Relaxed crystal structures

AgBiO3 (R-3), relaxed in r2SCAN:
{"group": "R-3", "cell": {"a": 5.682, "c": 15.798}, "sites": [["Ag", "6c", 0, 0, 0.3682], ["Bi", "6c", 0, 0, 0.1575], ["O", "18f", 0.3184, 0.0379, 0.2417]]}

Bi2Mg4O9 (P-3c1), relaxed in r2SCANh:
{"group": "P-3c1", "cell": {"a": 5.266, "c": 14.177}, "sites": [["Bi", "4c", 0, 0, 0.1407], ["Mg", "4d", "1/3", "2/3", 0.0165], ["Mg", "4d", "1/3", "2/3", 0.3123], ["O", "6f", 0.2953, 0, 0.25], ["O", "12g", 0.0295, 0.3687, 0.9163]]}
